Relaxed structures from a DFT study of the aqueous cleavage of the Si-N bond of Si(NH2)3-NHSiH3 (a cluster model of silicon nitride) by HF2⁻ with NH4⁺; 3 further explicit waters, its parts already together

They can include metastable forms and fragments. Learned potentials proposed many of the starting structures.

The reactants' complex (2 F, 21 H, 5 N, 3 O and 2 Si atoms, singlet), relaxed in B3LYP-D4 in a continuum of water:
33
pbc="F F F"
N 0.705 2.317 2.087
Si -0.243 1.599 0.881
N -1.28 2.708 0.082
N 0.805 0.976 -0.485
N -1.005 0.22 1.503
Si -1.36 -0.17 3.153
F -0.524 -0.367 -2.439
F 1.069 -3.077 -0.138
N 1.416 -2.19 -2.595
O -1.347 -1.989 -0.439
O 2.338 -1.028 0.769
O -2.535 1.361 -2.187
H 0.92 3.311 2.076
H 1.382 1.791 2.637
H -2.074 3.054 0.623
H -0.849 3.495 -0.407
H 1.354 1.719 -0.934
H 0.268 0.49 -1.251
H -1.22 -0.537 0.831
H -2.103 0.928 3.821
H -2.194 -1.397 3.151
H -0.139 -0.432 3.96
H 1.876 -1.859 0.449
H 2.342 -1.771 -2.722
H 1.344 -2.631 -1.63
H 1.271 -2.896 -3.323
H 0.672 -1.445 -2.659
H -0.485 -2.444 -0.266
H -1.146 -1.406 -1.207
H 1.485 0.273 -0.103
H 3.269 -1.144 0.53
H -2.181 1.85 -1.41
H -1.831 0.691 -2.36

The products' complex (2 F, 21 H, 5 N, 3 O and 2 Si atoms, singlet), relaxed in B3LYP-D4 in a continuum of water:
33
pbc="F F F"
N -1.332 0.66 -0.956
Si -1.662 1.029 0.712
N -2.772 0.159 1.718
N -0.227 -0.194 1.246
N 2.414 0.699 0.11
Si 3.276 1.712 1.218
F -0.736 2.232 1.371
F -2.849 2.172 0.274
N 1.16 -1.859 -2.139
O -0.548 -2.772 -0.205
O 0.788 2.159 -2.049
O -3.28 -2.213 0.078
H 0.013 1.689 -1.634
H -0.944 -0.253 -1.184
H 2.869 -0.168 -0.179
H -2.447 -0.391 2.51
H 0.696 0.108 0.87
H 0.936 -0.909 -2.445
H 0.079 -2.47 -0.937
H 3.559 0.931 2.448
H 4.575 2.245 0.717
H 2.406 2.869 1.542
H -3.666 0.595 1.934
H 2.007 1.161 -0.712
H 1.186 -2.44 -2.98
H -0.206 -3.625 0.103
H 2.116 -1.828 -1.775
H -2.078 0.878 -1.614
H -0.118 -0.236 2.263
H 0.705 3.079 -1.756
H -0.374 -1.161 0.914
H -3.202 -1.394 0.621
H -2.345 -2.465 -0.085

An intermediate (2 F, 21 H, 5 N, 3 O and 2 Si atoms, singlet), relaxed in B3LYP-D4 in a continuum of water:
33
pbc="F F F"
N -0.101 -0.324 -2.544
Si -0.019 -1.03 -0.938
N 1.565 0.115 -0.557
N 0.948 -2.44 -0.537
N -0.892 -0.232 0.338
Si -2.495 -0.59 0.848
F -1.401 -2.024 -1.263
F 0.811 2.834 -0.319
N -1.203 2.262 -1.865
O 0.879 -2.551 2.262
O 0.456 2.113 2.122
O 2.176 -0.067 2.463
H 0.758 -0.006 -2.99
H -0.658 -0.835 -3.227
H 1.342 1.129 -0.578
H 2.334 -0.04 -1.215
H 0.597 -3.33 -0.886
H 1.956 -2.404 -0.683
H -0.42 0.466 0.907
H -2.685 -1.981 1.343
H -2.807 0.325 1.981
H -3.523 -0.357 -0.202
H 1.941 -0.063 0.385
H -0.926 1.305 -2.216
H -2.092 2.201 -1.36
H -0.425 2.588 -1.209
H -1.309 2.911 -2.65
H 0.854 -2.55 1.261
H -0.051 -2.537 2.533
H 0.607 2.468 1.195
H 0.612 2.858 2.72
H 1.534 0.677 2.413
H 1.64 -0.892 2.469

An intermediate (2 F, 21 H, 5 N, 3 O and 2 Si atoms, singlet), relaxed in B3LYP-D4 in a continuum of water:
33
pbc="F F F"
N 0.032 -1.169 -1.283
Si 0.913 -1.388 0.335
N 1.468 0.496 0.185
N 2.551 -1.865 0.248
N -0.052 -1.008 1.714
Si -1.135 -2.073 2.532
F 0.378 -3.021 0.367
F -0.547 2.4 0.152
N -2.344 0.25 -0.718
O 1.483 0.741 -2.932
O -0.602 1.928 2.705
O -0.229 2.785 -2.369
H -0.157 -2.07 -1.731
H 0.545 -0.58 -1.967
H 2.041 0.766 0.99
H 0.681 1.181 0.149
H 2.826 -2.84 0.309
H 3.346 -1.234 0.242
H -0.089 -0.043 2.05
H -0.461 -3.237 3.165
H -1.782 -1.283 3.613
H -2.216 -2.609 1.661
H 2.041 0.671 -0.647
H -0.915 -0.694 -1.127
H -2.923 -0.153 0.021
H -1.887 1.089 -0.337
H -2.975 0.551 -1.463
H 1.505 0.595 -3.889
H 0.884 1.521 -2.8
H -0.638 2.146 1.734
H -1.523 1.787 2.966
H 0.142 3.671 -2.496
H -0.36 2.69 -1.38

An intermediate (2 F, 21 H, 5 N, 3 O and 2 Si atoms, singlet), relaxed in B3LYP-D4 in a continuum of water:
33
pbc="F F F"
N -0.992 1.444 -0.636
Si -0.449 -0.271 -1.453
N -2.098 -0.699 -1.611
N 0.635 0.602 -2.484
N 0.326 -0.726 0.172
Si -0.592 -1.844 1.239
F 0.063 -1.774 -2.079
F 1.086 1.638 1.306
N 2.811 -1.974 -0.297
O -2.981 1.444 1.568
O 2.798 1.594 -0.735
O -0.736 1.638 3.125
H -1.305 2.122 -1.337
H -1.763 1.358 0.049
H 1.263 -1.211 -0.039
H -2.38 -1.547 -2.093
H 1.046 0.097 -3.267
H 3.154 -1.721 -1.226
H -2.211 1.47 2.191
H -1.854 -1.204 1.647
H -0.833 -3.092 0.49
H 0.267 -2.1 2.416
H -2.88 -0.081 -1.423
H 0.608 0.132 0.708
H 2.78 -2.996 -0.263
H -3.361 0.56 1.683
H 3.528 -1.678 0.371
H -0.213 1.873 -0.113
H 0.431 1.561 -2.757
H 2.169 1.212 -1.387
H 2.245 1.663 0.081
H -0.568 0.876 3.699
H 0.007 1.634 2.453

An intermediate (2 F, 21 H, 5 N, 3 O and 2 Si atoms, singlet), relaxed in B3LYP-D4 in a continuum of water:
33
pbc="F F F"
N -0.427 1.551 -0.059
Si 0.911 0.91 0.885
N 0.632 0.368 2.504
N 2.452 0.734 0.056
N 0.407 -0.959 0.237
Si 1.17 -2.407 0.948
F 1.349 2.484 1.429
F -2.323 -1.495 0.353
N -2.764 0.851 1.395
O 1.9 1.422 -2.591
O 0.384 -0.928 -2.765
O -2.292 -0.564 -2.069
H -0.349 2.542 -0.28
H -0.71 1.053 -0.902
H 0.645 1.05 3.257
H 0.027 -0.413 2.737
H 2.863 -0.192 -0.053
H 3.182 1.369 0.378
H 0.55 -0.972 -0.79
H 0.964 -3.551 0.03
H 0.523 -2.681 2.247
H 2.618 -2.161 1.119
H -2.352 -0.964 -1.154
H -2.677 0.908 2.414
H -1.931 1.311 0.926
H -3.638 1.298 1.105
H -2.727 -0.161 1.066
H 2.154 1.21 -1.645
H 2.721 1.343 -3.098
H -0.569 -0.735 -2.604
H 0.842 -0.058 -2.797
H -0.626 -1.09 0.336
H -2.907 -1.075 -2.615
